Relaxed surfaces of SeTe3Mg4 (Pmn21)

Miller indices refer to the conventional cell with roughly a = 8.9 Å, b = 7.7 Å, c = 7.3 Å. A slab's termination, or an adsorbate's site, needn't be the most stable one. Unless it was free, the lattice is the bulk crystal's, which may come from another functional.

A (010) slab (16 Mg, 4 Se and 12 Te atoms), relaxed in r2SCAN+rVV10:
32
Lattice="7.2663 0 0 0 8.9381 0 0 0 27.1877" pbc="T T F"
Te 0.119 2.226 6.92
Te 0.119 6.712 6.92
Mg 4.87 2.353 7.797
Mg 4.87 6.586 7.797
Mg 0.957 4.469 8.276
Mg 0.722 0 8.441
Te 3.593 0 8.491
Se 3.612 4.469 8.487
Te 7.197 4.469 10.911
Se 7.206 0 10.959
Mg 4.399 4.469 10.964
Mg 4.629 0 11.095
Mg 0.752 2.124 12.184
Mg 0.752 6.814 12.184
Te 3.544 2.228 12.341
Te 3.544 6.71 12.341
Te 7.177 2.241 14.847
Te 7.177 6.697 14.847
Mg 4.386 2.345 15.004
Mg 4.386 6.593 15.004
Mg 0.996 4.469 16.093
Mg 0.765 0 16.224
Se 3.573 4.469 16.228
Te 3.563 0 16.277
Se 7.245 0 18.701
Mg 4.356 4.469 18.746
Te 7.226 4.469 18.697
Mg 4.59 0 18.911
Mg 1.237 2.117 19.39
Mg 1.237 6.822 19.39
Te 3.752 2.243 20.268
Te 3.752 6.695 20.268

A (010) slab (16 Mg, 4 Se and 12 Te atoms), relaxed in r2SCAN+rVV10:
32
Lattice="7.2663 0 0 0 8.9381 0 0 0 27.5433" pbc="T T F"
Te 0.157 4.469 6.972
Se 0.075 0 7.245
Mg 4.914 4.469 7.826
Mg 5.023 0 8.021
Mg 0.745 2.159 8.404
Mg 0.745 6.779 8.404
Te 3.575 2.234 8.649
Te 3.575 6.704 8.649
Te 7.201 2.236 11.131
Te 7.201 6.702 11.131
Mg 4.416 2.343 11.326
Mg 4.416 6.595 11.326
Mg 0.972 4.469 12.402
Se 3.558 4.469 12.513
Mg 0.749 0 12.573
Te 3.551 0 12.567
Se 7.191 0 15.03
Mg 4.382 4.469 14.971
Te 7.185 4.469 14.976
Mg 4.605 0 15.141
Mg 0.783 2.126 16.217
Mg 0.783 6.812 16.217
Te 3.568 2.233 16.412
Te 3.568 6.705 16.412
Te 7.208 2.235 18.894
Te 7.208 6.703 18.894
Mg 4.378 2.31 19.14
Mg 4.378 6.628 19.14
Mg 1.39 4.469 19.523
Mg 1.281 0 19.717
Se 3.708 4.469 20.299
Te 3.79 0 20.571

A (100) slab (16 Mg, 4 Se and 12 Te atoms), relaxed in r2SCAN+rVV10 with the first 16 atoms held:
32
Lattice="7.2663 0 0 0 7.7386 0 0 0 30.0695" pbc="T T F"
Se 0.013 1.313 11.629
Mg 4.698 1.327 11.629
Te 3.643 6.493 11.629
Mg 0.853 6.612 11.629
Mg 0.849 2.521 13.756
Te 3.637 2.565 13.874
Te 0.004 5.174 13.853
Mg 4.482 5.217 13.971
Mg 4.487 1.127 16.098
Te 0.01 1.246 16.098
Mg 1.065 6.411 16.098
Se 3.646 6.426 16.098
Mg 4.482 5.217 18.225
Te 3.637 2.565 18.322
Te 0.004 5.174 18.343
Mg 0.849 2.521 18.44
Te 0.117 1.423 6.982
Se 3.726 6.347 7.113
Mg 4.838 0.773 7.624
Mg 1.345 6.839 7.629
Mg 4.465 5.212 9.252
Mg 0.818 2.496 9.44
Te 3.64 2.547 9.368
Te 0.01 5.188 9.386
Te 3.614 6.51 20.523
Se 0.005 1.35 20.576
Mg 4.659 1.364 20.657
Mg 0.793 6.598 20.657
Mg 1.161 2.961 22.21
Mg 4.787 4.802 22.34
Te 3.699 2.42 23.017
Te 0.088 5.332 23.006

A (110) slab (16 Mg, 4 Se and 12 Te atoms), relaxed in r2SCAN+rVV10:
32
Lattice="7.2663 0 0 0 11.8226 0 0 0 24.9793" pbc="T T F"
Te 3.678 11.067 6.961
Te 0.035 8.325 7.464
Mg 1.127 10.781 7.82
Mg 4.727 8.87 8.146
Te 3.664 3.499 8.281
Mg 4.559 0.967 8.944
Se 7.202 0.794 9.174
Mg 1.179 3.018 9.159
Mg 0.98 7.576 9.934
Se 3.584 7.584 10.046
Mg 4.37 5.11 10.394
Te 7.189 5.048 10.515
Te 3.548 11.809 11.418
Mg 0.729 11.809 11.528
Mg 4.383 9.168 11.916
Te 7.191 9.188 11.998
Te 3.558 4.321 12.981
Mg 0.75 4.341 13.063
Mg 4.362 1.7 13.452
Te 7.181 1.701 13.561
Te 3.556 8.461 14.464
Mg 0.737 8.399 14.585
Se 7.218 5.925 14.934
Mg 4.613 5.933 15.045
Se 3.569 0.892 15.805
Mg 4.812 10.491 15.821
Mg 0.926 0.72 16.036
Te 0.03 10.01 16.698
Mg 1.094 4.639 16.833
Mg 4.76 2.729 17.159
Te 3.668 5.184 17.515
Te 0.045 2.442 18.019

A (120) slab (24 Mg, 6 Se and 18 Te atoms), relaxed in r2SCAN+rVV10:
48
Lattice="7.2663 0 0 0 19.4792 0 0 0 24.3383" pbc="T T F"
Te 3.651 0.233 7.233
Se 0.014 16.85 7.155
Te 0.015 5.09 7.838
Mg 4.932 17.379 7.75
Mg 1.162 18.907 7.938
Te 3.65 7.862 8.192
Te 0.041 12.618 8.517
Mg 4.707 5.401 8.645
Mg 1.072 7.357 8.889
Mg 0.678 15.272 9.039
Te 3.534 15.412 9.128
Mg 4.805 12.992 9.378
Mg 4.364 1.177 9.731
Te 7.186 1.061 9.797
Mg 0.957 3.652 9.988
Se 3.565 3.632 10.104
Mg 4.595 8.721 10.637
Se 7.208 8.721 10.736
Mg 0.759 11.217 10.772
Te 3.558 11.279 11.1
Mg 4.374 16.339 11.633
Te 7.19 16.364 11.565
Te 3.557 19.007 11.895
Mg 0.741 19.022 11.964
Mg 4.374 4.558 12.375
Te 7.19 4.573 12.444
Mg 0.741 7.241 12.706
Te 3.557 7.216 12.773
Te 7.191 12.301 13.238
Mg 4.392 12.363 13.566
Se 3.575 14.86 13.603
Mg 0.962 14.86 13.702
Se 7.198 0.469 14.234
Mg 4.59 0.45 14.35
Te 3.553 3.04 14.542
Mg 0.731 2.924 14.608
Mg 1.172 10.588 14.961
Te 7.167 8.168 15.21
Mg 4.311 8.309 15.299
Mg 4.705 16.223 15.449
Mg 1.074 18.179 15.693
Te 3.674 10.963 15.822
Te 0.017 15.718 16.146
Mg 4.795 4.674 16.4
Te 3.648 18.49 16.501
Mg 1.299 6.201 16.588
Te 0.018 3.868 17.105
Se 3.647 6.731 17.183
